Relaxed surfaces of Cu2Ta4O11 (C2/c)

Miller indices refer to the conventional cell with roughly a = 10.8 Å, b = 6.3 Å, c = 13.1 Å, beta = 105.8°. A slab's termination, or an adsorbate's site, needn't be the most stable one. Unless it was free, the lattice is the bulk crystal's, which may come from another functional.

A (11-1) slab (8 Cu, 44 O and 16 Ta atoms), relaxed in r2SCAN with the first 26 atoms held:
68
Lattice="6.2327 0 0 0.0139 12.9498 0 0 0 24.9305" pbc="T T F"
O 5.633 10.671 10.514
O 3.708 4.342 10.626
Ta 5.399 8.97 11.346
Cu 4.662 5.733 11.414
O 1.618 8.95 11.351
Cu 1.553 12.208 11.414
O 1.474 2.515 11.478
Ta 3.925 2.495 11.483
O 5.616 7.124 12.202
O 3.691 0.794 12.314
O 3.919 9.317 12.616
O 5.398 2.89 12.788
O 0.049 9.773 12.972
O 2.196 11.469 12.998
O 3.073 3.34 13.115
O 0.922 4.963 13.18
Ta 2.026 9.492 13.23
Ta 1.087 3.068 13.341
O 1.66 7.609 13.788
O 1.467 1.143 13.923
Cu 0 0 13.997
Ta 3.116 0 13.997
Ta 0.007 6.475 13.997
Cu 3.123 6.475 13.997
O 4.779 11.806 14.071
O 4.586 5.341 14.206
O 5.772 7.688 6.525
O 3.519 1.146 6.687
O 3.068 8.521 7.745
O 3.915 3.681 7.839
O 5.438 10.195 7.801
O 0.072 1.838 7.905
Ta 4.979 8.244 7.947
Ta 4.345 1.748 8.071
O 4.64 6.251 8.609
Cu 6.204 5.226 8.843
Cu 3.169 11.66 8.834
O 4.701 12.736 8.752
Ta 3.185 5.004 8.948
O 1.402 4.006 9.028
O 1.703 10.526 8.952
Ta 6.144 11.469 8.955
O 2.071 6.589 9.244
Ta 2.095 8.528 9.406
O 0.085 8.293 9.502
O 3.011 1.853 9.625
Ta 0.996 2.09 9.562
O 0.972 0.087 9.81
O 3.907 8.571 10.17
O 5.413 2.254 10.281
Ta 5.259 9.897 14.729
O 5.375 8.006 14.818
O 3.223 9.417 14.836
Ta 4.107 3.493 14.906
O 3.934 1.524 15.005
O 6.214 2.92 15.087
O 0.915 10.121 15.187
O 2.273 3.77 15.428
O 2.517 12.21 15.748
O 0.693 6.144 15.947
Cu 5.634 1.186 15.965
Ta 2.644 10.379 16.364
Ta 0.564 4.27 16.503
O 4.591 10.425 16.508
O 4.813 4.15 16.575
Cu 1.326 7.691 16.875
O 1.923 9.283 17.633
O 1.042 3.828 18.099

A (110) slab (8 Cu, 44 O and 16 Ta atoms), relaxed in r2SCAN with the first 27 atoms held:
68
Lattice="6.2327 0 0 3.0915 12.5754 0 0 0 25.3139" pbc="T T F"
Ta 1.143 2.069 10.863
O 3.12 1.706 10.983
O 1.509 4.015 11.128
O 7.074 8.293 11.312
Ta 3.162 5.135 11.403
Cu 6.278 5.135 11.403
Cu 4.708 11.422 11.403
O 5.483 1.976 11.495
O 4.815 6.254 11.679
O 3.204 8.563 11.823
Ta 5.181 8.2 11.943
O 5.351 10.098 12.544
O 1.551 1.791 12.799
Ta 4.003 1.771 12.796
O 3.786 3.806 12.773
O 2.247 6.178 12.77
O 6.86 12.453 12.855
Ta 2.082 7.971 13.402
O 6.328 7.631 13.496
O 7.934 9.965 13.661
O 4.003 7.906 13.978
O 5.476 1.594 14.148
Cu 4.74 4.75 14.063
Cu 3.169 11.038 14.063
Ta 6.285 11.038 14.063
O 4.636 12.111 14.466
O 3.151 1.87 14.631
O 5.583 7.757 6.843
O 1.242 4.231 7.143
O 0.624 0.709 7.313
O 4.792 2.71 7.46
Ta 6.734 2.64 7.606
O 4.794 10.817 7.946
O 3.221 8.336 8.139
Ta 5.132 8.789 8.152
Cu 1.822 5.446 8.444
Cu 6.321 11.785 8.442
Ta 3.319 11.945 8.718
O 2.223 2.269 8.789
O 4.669 0.278 8.917
O 6.995 8.942 8.858
Ta 4.09 2.318 9.23
O 6.162 2.68 9.414
O 2.738 10.45 9.692
Ta 2.311 8.478 9.822
O 3.997 4.038 9.987
O 2.463 6.396 9.991
O 4.764 8.326 10.065
O 1.029 0.165 10.233
Ta 1.169 1.624 14.726
O 5.755 5.674 15.178
O 7.891 7.804 15.324
O 5.785 9.595 15.339
Ta 5.515 7.707 15.36
O 1.054 3.384 15.451
O 7.109 11.92 15.807
Ta 4.575 1.169 15.97
O 6.433 1.014 16.337
O 4.017 7.596 16.57
Ta 6.77 4.896 16.651
Cu 7.7 10.532 16.952
O 6.495 6.945 17.086
Ta 2.211 7.526 17.113
O 3.809 2.115 17.28
Cu 3.422 3.964 17.467
O 2.271 5.488 17.477
O 5.576 4.231 17.747
O 8.219 9.103 17.981

A (111) slab (12 Cu, 66 O and 24 Ta atoms), relaxed in r2SCAN with the first 39 atoms held:
102
Lattice="6.2327 0 0 -0.0636 14.3655 0 0 0 28.5666" pbc="T T F"
O 3.926 8.804 11.649
O 2.328 1.53 11.803
O 5.616 6.24 12.107
O 1.624 10.834 12.116
O 4.586 3.56 12.217
O 0.55 13.443 12.289
O 1.618 8.122 12.829
Ta 5.399 8.139 12.84
Ta 0.848 0.858 12.935
O 4.629 0.875 12.946
Ta 0.007 4.499 12.887
Cu 3.123 4.499 12.887
Ta -0.025 11.681 12.887
Cu 3.091 11.681 12.887
O 5.633 9.919 13.486
O 1.66 5.437 13.558
O 0.631 2.757 13.668
O 4.559 12.529 13.658
O 3.919 7.467 13.972
O 2.321 0.193 14.126
O 5.325 4.961 14.543
Ta 2.026 7.146 14.524
O 0.049 7.528 14.547
O 0.909 11.992 14.647
Ta 4.179 14.285 14.638
O 6.229 0.271 14.676
Cu 1.584 3.156 15.216
Cu 1.553 10.339 15.216
O 3.173 6.042 15.756
Ta 5.159 6.393 15.794
O 2.196 8.687 15.785
O 4.077 1.352 15.889
O 3.056 13.151 15.884
Ta 1.08 13.532 15.907
O 0.848 6.12 16.306
O 5.419 13.212 16.46
O 2.538 3.556 16.764
O 4.779 8.15 16.773
O 1.509 0.876 16.874
O 1.628 6.737 7.24
O 4.837 14.1 7.343
O 3.596 2.102 7.43
O 2.67 9.282 7.356
O 2.414 12.872 7.883
Cu 0.198 0.374 8.021
Cu 0.085 7.446 7.963
O 4.554 11.082 8.132
Ta 3.36 0.245 8.157
Ta 2.964 7.5 8.208
Ta 2.656 10.956 8.246
O 1.748 3.914 8.315
Ta 3.629 3.723 8.424
O 3.987 5.725 8.547
O 4.859 8.344 8.679
O 1.592 1.129 8.898
O 0.796 10.534 8.955
O 5.485 3.272 9.055
Ta 5.339 10.053 9.626
Ta 0.95 2.82 9.77
O 2.195 7.759 9.842
O 4.03 0.347 9.947
O 3.163 10.387 9.974
O 3.131 3.043 10.087
Cu 4.927 6.045 10.287
Cu 4.711 13.106 10.509
O 0.081 8.88 10.996
O 5.364 11.447 11.047
O 6.146 1.593 11.112
O 0.907 4.091 11.175
Ta 2.085 9.123 11.291
Ta 4.171 1.844 11.398
O 3.65 10.74 16.952
Cu 0.068 1.834 17.534
Ta 2.405 5.434 17.537
O 4.677 5.439 17.462
Ta 3.273 1.836 17.641
Cu -0.028 9.008 17.578
Ta 2.998 9.029 17.632
O 1.581 12.54 17.552
Ta 3.885 12.512 17.619
O 4.833 2.776 18.178
O 2.56 7.213 18.167
O 3.834 0.044 18.296
O 1.439 9.869 18.314
O 0.859 4.849 18.609
O 5.411 11.814 18.632
Cu 5.48 0.145 19.261
O 2.265 2.058 19.27
O 3.188 4.688 19.307
Ta 5.228 4.693 19.297
O 3.982 9.294 19.38
Ta 1.042 12.006 19.412
O 3.075 11.958 19.531
Cu 4.796 7.785 19.957
O 0.659 13.659 19.994
Ta 1.764 3.592 20.257
O 5.365 6.158 20.333
Ta 4.496 10.828 20.444
O 6.075 3.473 20.498
O 0.172 10.929 20.75
O 2.474 3.568 21.823
O 3.769 10.707 21.996
